Relaxed crystal structures

Cs2RbI3 (I4/mmm), relaxed in r2SCAN:
{"group": "I4/mmm", "cell": {"a": 5.429, "c": 22.972}, "sites": [["Cs", "4e", 0, 0, 0.3332], ["Rb", "2a", 0, 0, 0], ["I", "2b", 0, 0, 0.5], ["I", "4e", 0, 0, 0.1626]]}

Rb2PdI6 (Fm-3m), relaxed in r2SCAN:
{"group": "Fm-3m", "cell": {"a": 11.328}, "sites": [["Rb", "8c", 0.25, 0.25, 0.25], ["Pd", "4a", 0, 0, 0], ["I", "24e", 0.2389, 0, 0]]}

RbAuI3 (C2/m), relaxed in r2SCAN:
{"group": "I2/m", "cell": {"a": 8.838, "b": 7.997, "c": 12.185, "beta": 101.78}, "sites": [["Rb", "4i", 0.4996, 0, 0.2776], ["Au", "2a", 0, 0, 0], ["Au", "2c", 0, 0, 0.5], ["I", "8j", 0.2201, 0.2356, 0.0392], ["I", "4i", -0.0775, 0, 0.2825]]}

Rb2SnI6 (P4/mnc), relaxed in r2SCAN:
{"group": "P4/mnc", "cell": {"a": 7.999, "c": 12.373}, "sites": [["Rb", "4d", 0, 0.5, 0.25], ["Sn", "2a", 0, 0, 0], ["I", "4e", 0, 0, 0.2355], ["I", "8h", 0.2008, 0.2985, 0]]}

Rb2PdI5 (P4/mmm), relaxed in r2SCAN:
{"group": "P4/mmm", "cell": {"a": 8.11, "c": 10.629}, "sites": [["Rb", "4i", 0, 0.5, 0.2609], ["Pd", "1a", 0, 0, 0], ["Pd", "1d", 0.5, 0.5, 0.5], ["I", "2g", 0, 0, 0.2528], ["I", "4j", 0.2378, 0.2378, 0], ["I", "4k", 0.271, 0.271, 0.5]]}

Rb2PdI5 (Cmmm), relaxed in r2SCAN:
{"group": "Cmmm", "cell": {"a": 10.456, "b": 11.55, "c": 11.595}, "sites": [["Rb", "8m", 0.25, 0.25, 0.2442], ["Pd", "2a", 0, 0, 0], ["Pd", "2c", 0.5, 0, 0.5], ["I", "4g", 0.2575, 0, 0], ["I", "4i", 0, 0.2341, 0], ["I", "4k", 0, 0, 0.2348], ["I", "4j", 0, 0.2702, 0.5], ["I", "4l", 0, 0.5, 0.2734]]}

Rb2PdI5 (C2/m), relaxed in r2SCAN:
{"group": "C2/m", "cell": {"a": 13.405, "b": 8.136, "c": 13.17, "beta": 104.69}, "sites": [["Rb", "4i", 0.1096, 0, 0.373], ["Rb", "4i", 0.3642, 0, 0.128], ["Pd", "2a", 0, 0, 0], ["Pd", "2d", 0.5, 0, 0.5], ["I", "8j", 0.1113, 0.2375, 0.1232], ["I", "4i", -0.1343, 0, 0.1217], ["I", "8j", 0.3769, 0.228, 0.3929]]}

Rb2PdI5 (C2/m), relaxed in r2SCAN:
{"group": "C2/m", "cell": {"a": 11.458, "b": 11.471, "c": 10.63, "beta": 90.13}, "sites": [["Rb", "8j", 0.2494, 0.2474, 0.2396], ["Pd", "2a", 0, 0, 0], ["Pd", "2d", 0, 0.5, 0.5], ["I", "4g", 0, 0.229, 0], ["I", "4h", 0, 0.2621, 0.5], ["I", "4i", 0.2292, 0, 0.9937], ["I", "4i", 0.2619, 0, 0.5046], ["I", "4i", 0.4946, 0, 0.2473]]}
